Relaxed crystal structures

La4Cr4O11 (Pm), relaxed in r2SCAN+U:
{"group": "Pm", "cell": {"a": 5.522, "b": 7.729, "c": 5.52, "beta": 89.94}, "sites": [["La", "1a", 0.025, 0, 0.985], ["La", "1a", 0.5228, 0, 0.4989], ["La", "1b", 0.4691, 0.5, 0.4844], ["La", "1b", 0.9732, 0.5, -0.0063], ["Cr", "2c", -0.0022, 0.2431, 0.4903], ["Cr", "2c", 0.4981, 0.247, -0.0095], ["O", "1a", 0.4865, 0, 0.0637], ["O", "1b", 0.0154, 0.5, 0.5659], ["O", "1b", 0.5091, 0.5, 0.9208], ["O", "2c", 0.2752, 0.2073, 0.7136], ["O", "2c", 0.7192, 0.2801, 0.2684], ["O", "2c", 0.7751, 0.207, 0.7678], ["O", "2c", 0.2181, 0.2801, 0.21]]}

La6Cr6O17 (C2), relaxed in r2SCAN+U:
{"group": "I2", "cell": {"a": 16.446, "b": 5.537, "c": 7.736, "beta": 91.26}, "sites": [["La", "2a", 0, 0.5003, 0], ["La", "4c", 0.337, 0.4978, -0.0008], ["La", "2b", 0.5, 0, 0], ["La", "4c", 0.1721, -0.0033, -0.0013], ["Cr", "4c", -0.0004, -0.0008, 0.2376], ["Cr", "4c", 0.3337, -0.0013, 0.2543], ["Cr", "4c", 0.6664, -0.003, 0.2529], ["O", "4c", 0.3375, 0.059, 0.001], ["O", "2b", 0.5, 0.4317, 0], ["O", "4c", 0.1713, 0.4333, -0.0003], ["O", "4c", 0.0711, 0.285, 0.2664], ["O", "4c", 0.4059, 0.2814, 0.2917], ["O", "4c", 0.7418, 0.2733, 0.2798], ["O", "4c", 0.9068, 0.2186, 0.2721], ["O", "4c", 0.2382, 0.215, 0.2827], ["O", "4c", 0.5747, 0.2198, 0.2895]]}

La5Cr5O14 (C2), relaxed in r2SCAN+U:
{"group": "I2", "cell": {"a": 27.421, "b": 5.538, "c": 7.728, "beta": 91.31}, "sites": [["La", "2a", 0, 0.5024, 0], ["La", "4c", 0.1005, -0.0034, -0.0015], ["La", "4c", 0.2034, 0.5001, -0.0018], ["La", "4c", 0.3023, -0.0012, -0.001], ["La", "4c", 0.4005, 0.4973, 0.0015], ["La", "2b", 0.5, 0, 0], ["Cr", "4c", -0.0003, 0.0003, 0.2467], ["Cr", "4c", 0.1998, -0.0023, 0.2454], ["Cr", "4c", 0.4003, -0.0017, 0.2606], ["Cr", "4c", 0.6004, -0.0022, 0.2595], ["Cr", "4c", 0.8001, -0.0007, 0.2473], ["O", "2a", 0, 0.0658, 0], ["O", "4c", 0.2027, 0.0638, -0.0005], ["O", "4c", 0.3026, 0.4374, 0.0013], ["O", "4c", 0.3985, 0.0664, 0.0006], ["O", "2b", 0.5, 0.4373, 0], ["O", "4c", 0.0432, 0.2819, 0.2779], ["O", "4c", 0.2428, 0.282, 0.2828], ["O", "4c", 0.4441, 0.2812, 0.2862], ["O", "4c", 0.6456, 0.2732, 0.2907], ["O", "4c", 0.8446, 0.2747, 0.2722], ["O", "4c", 0.1423, 0.2106, 0.2651], ["O", "4c", 0.3434, 0.2141, 0.293], ["O", "4c", 0.5445, 0.2199, 0.2863], ["O", "4c", 0.7457, 0.2259, 0.2803], ["O", "4c", 0.9433, 0.2165, 0.272]]}

La5Cr5O14 (C2/c), relaxed in r2SCAN+U:
{"group": "I2/a", "cell": {"a": 7.728, "b": 27.641, "c": 5.482, "beta": 90.45}, "sites": [["La", "4e", 0.25, 0.1, 0], ["La", "4e", 0.25, 0.304, 0], ["La", "4e", 0.25, 0.4938, 0], ["La", "4e", 0.25, 0.7017, 0], ["La", "4e", 0.25, 0.9008, 0], ["Cr", "4a", 0, 0, 0], ["Cr", "8f", 0.0011, 0.2002, -0.0008], ["Cr", "8f", -0.0206, 0.4001, -0.0015], ["O", "4e", 0.25, 1.0082, 0], ["O", "4e", 0.25, 0.1881, 0], ["O", "4e", 0.25, 0.3992, 0], ["O", "4e", 0.25, 0.7893, 0], ["O", "8f", -0.0124, 0.0584, 0.2057], ["O", "8f", 0.0274, 0.2585, 0.2066], ["O", "8f", -0.0202, 0.4591, 0.2045], ["O", "8f", 0.022, 0.6585, 0.2094], ["O", "8f", 0.0237, 0.8579, 0.2108]]}

La4Cr4O11 (P2/c), relaxed in r2SCAN+U:
{"group": "P2/n", "cell": {"a": 11.028, "b": 5.526, "c": 7.68, "beta": 91}, "sites": [["La", "4g", 0.9859, 0.5016, 0.2525], ["La", "2e", 0.25, -0.0011, 0.25], ["La", "2f", 0.25, 0.0022, 0.75], ["Cr", "2a", 0, 0, 0], ["Cr", "2d", 0.5, 0, 0], ["Cr", "4g", 0.25, 0.4987, 0.022], ["O", "4g", 0.9762, 0.9479, 0.2494], ["O", "2f", 0.25, 0.4459, 0.75], ["O", "4g", 0.1062, 0.2847, 0.045], ["O", "4g", 0.1442, 0.7865, 0.997], ["O", "4g", 0.392, 0.7149, 0.998], ["O", "4g", 0.3613, 0.2179, 0.0409]]}

La14Cr14O39 (C2), relaxed in r2SCAN+U:
{"group": "I2", "cell": {"a": 38.513, "b": 5.528, "c": 7.706, "beta": 91.03}, "sites": [["La", "2a", 0, 0.4972, 0], ["La", "4c", 0.0753, 0.0008, -0.0028], ["La", "4c", 0.1435, 0.4966, 0.0061], ["La", "4c", 0.2126, 0.0014, 0.0008], ["La", "4c", 0.2832, 0.5018, 0.0007], ["La", "4c", 0.3569, -0.0003, -0.0027], ["La", "4c", 0.4324, 0.4967, -0.0032], ["La", "2b", 0.5, 0, 0], ["Cr", "4c", 0.0001, -0.0035, 0.2279], ["Cr", "4c", 0.143, 0.0001, 0.2683], ["Cr", "4c", 0.2857, 0.0029, 0.2469], ["Cr", "4c", 0.4284, -0.0016, 0.249], ["Cr", "4c", 0.5716, -0.0019, 0.2504], ["Cr", "4c", 0.7142, 0.0005, 0.2469], ["Cr", "4c", 0.8572, -0.0007, 0.2665], ["O", "4c", 0.0792, 0.4497, 0.0013], ["O", "4c", 0.1412, 0.0574, 0.0007], ["O", "4c", 0.2132, 0.4415, -0.0002], ["O", "4c", 0.2841, 0.0638, -0.0003], ["O", "4c", 0.4358, 0.0485, 0.0001], ["O", "2b", 0.5, 0.446, 0], ["O", "4c", 0.0304, 0.2845, 0.2508], ["O", "4c", 0.1021, 0.2147, 0.298], ["O", "4c", 0.1746, 0.2821, 0.2841], ["O", "4c", 0.2463, 0.2257, 0.2788], ["O", "4c", 0.317, 0.2825, 0.2709], ["O", "4c", 0.3872, 0.2117, 0.2474], ["O", "4c", 0.4588, 0.2826, 0.2947], ["O", "4c", 0.5319, 0.2158, 0.2913], ["O", "4c", 0.6023, 0.2834, 0.2492], ["O", "4c", 0.6732, 0.2126, 0.2693], ["O", "4c", 0.7447, 0.2861, 0.2818], ["O", "4c", 0.8162, 0.215, 0.286], ["O", "4c", 0.889, 0.2786, 0.2941], ["O", "4c", 0.9593, 0.2128, 0.2492]]}

La6Cr6O17 (C2), relaxed in r2SCAN+U:
{"group": "C2", "cell": {"a": 9.583, "b": 5.531, "c": 13.29, "beta": 90.61}, "sites": [["La", "2a", 0, -0.0041, 0], ["La", "2b", 0, 0, 0.5], ["La", "4c", 0.1654, 0.5038, 0.333], ["La", "4c", 0.3219, -0.0004, 0.1693], ["Cr", "4c", -0.0074, 0.0011, 0.2485], ["Cr", "4c", 0.1566, 0.5015, 0.0791], ["Cr", "4c", 0.3335, -0.0001, 0.4167], ["O", "4c", 0.2228, 0.7867, 0.0027], ["O", "2b", 0, 0.5592, 0.5], ["O", "4c", 0.2205, 0.2139, 0.5029], ["O", "4c", 0.1683, 0.9452, 0.3281], ["O", "4c", 0.3868, 0.2847, 0.3374], ["O", "4c", 0.949, 0.2841, 0.3333], ["O", "4c", 0.3193, 0.5615, 0.1766], ["O", "4c", 0.5381, 0.2182, 0.162], ["O", "4c", 0.0955, 0.2139, 0.1555]]}

La5Cr5O14 (C2/c), relaxed in r2SCAN+U:
{"group": "C2/c", "cell": {"a": 9.567, "b": 5.516, "c": 23.244, "beta": 106.81}, "sites": [["La", "4e", 0, 0.9934, 0.25], ["La", "8f", 0.3895, -0.0042, 0.3509], ["La", "8f", 0.3017, 0.5034, 0.4498], ["Cr", "8f", 0.1871, 0.5009, 0.2975], ["Cr", "8f", 0.0943, 0.0014, 0.3993], ["Cr", "4b", 0, 0.5, 0], ["O", "8f", 0.2283, 0.7875, 0.2531], ["O", "8f", 0.3884, 0.5497, 0.3587], ["O", "8f", 0.6022, 0.2171, 0.3473], ["O", "8f", 0.1499, 0.2123, 0.3409], ["O", "8f", 0.3052, 0.9557, 0.4419], ["O", "8f", 0.538, 0.2883, 0.4569], ["O", "8f", 0.0864, 0.2859, 0.4507]]}

La5Cr5O14 (C2/c), relaxed in HSE06:
{"group": "C2/c", "cell": {"a": 9.54, "b": 5.5, "c": 23.178, "beta": 106.79}, "sites": [["La", "4e", 0, 0.9912, 0.25], ["La", "8f", 0.3892, -0.0061, 0.3508], ["La", "8f", 0.3023, 0.5034, 0.4499], ["Cr", "8f", 0.1873, 0.4999, 0.2976], ["Cr", "8f", 0.0944, 0.0009, 0.3993], ["Cr", "4b", 0, 0.5, 0], ["O", "8f", 0.2281, 0.7879, 0.2534], ["O", "8f", 0.3886, 0.5499, 0.3592], ["O", "8f", 0.6011, 0.2155, 0.3474], ["O", "8f", 0.1497, 0.2096, 0.3404], ["O", "8f", 0.3054, 0.9551, 0.4417], ["O", "8f", 0.5382, 0.2893, 0.4573], ["O", "8f", 0.087, 0.2867, 0.4506]]}

La5Cr5O14 (Pmc21), relaxed in r2SCAN+U:
{"group": "Pmc2_1", "cell": {"a": 19.47, "b": 5.49, "c": 5.487}, "sites": [["La", "4c", 0.0981, 0.235, 0.27], ["La", "4c", 0.2999, 0.2555, 0.2213], ["La", "2b", 0.5, 0.2446, 0.2704], ["Cr", "2a", 0, 0.7138, 0.2577], ["Cr", "4c", 0.1996, 0.7478, 0.2468], ["Cr", "4c", 0.3999, 0.7501, 0.2461], ["O", "2a", 0, -0.0003, 0.0073], ["O", "4c", 0.1005, 0.6829, 0.2432], ["O", "4c", 0.1843, 0.0301, 0.0275], ["O", "4c", 0.2144, 0.5323, 0.9646], ["O", "4c", 0.2997, 0.8178, 0.2559], ["O", "4c", 0.4144, 0.0285, 0.0247], ["O", "4c", 0.3855, 0.5287, 0.9672], ["O", "2b", 0.5, 0.6827, 0.2368]]}

La5Cr5O14 (C2/c), relaxed in r2SCAN+U:
{"group": "C2/c", "cell": {"a": 18.365, "b": 5.536, "c": 13.274, "beta": 119.52}, "sites": [["La", "4e", 0, 0.502, 0.25], ["La", "8f", 0.8962, 0.0015, 0.3549], ["La", "8f", 0.799, 0.5005, 0.4517], ["Cr", "8f", 0.0946, 0.0003, 0.3898], ["Cr", "4b", 0, 0.5, 0], ["Cr", "8f", 0.1986, 0.5006, 0.2969], ["O", "8f", 0.895, 0.4385, 0.3583], ["O", "8f", 0.7968, 0.0627, 0.45], ["O", "8f", 0.0622, 0.2854, 0.4489], ["O", "8f", 0.974, 0.2163, 0.5698], ["O", "8f", 0.872, 0.2807, 0.6699], ["O", "8f", 0.1633, 0.2177, 0.3526], ["O", "8f", 0.268, 0.2793, 0.2637]]}
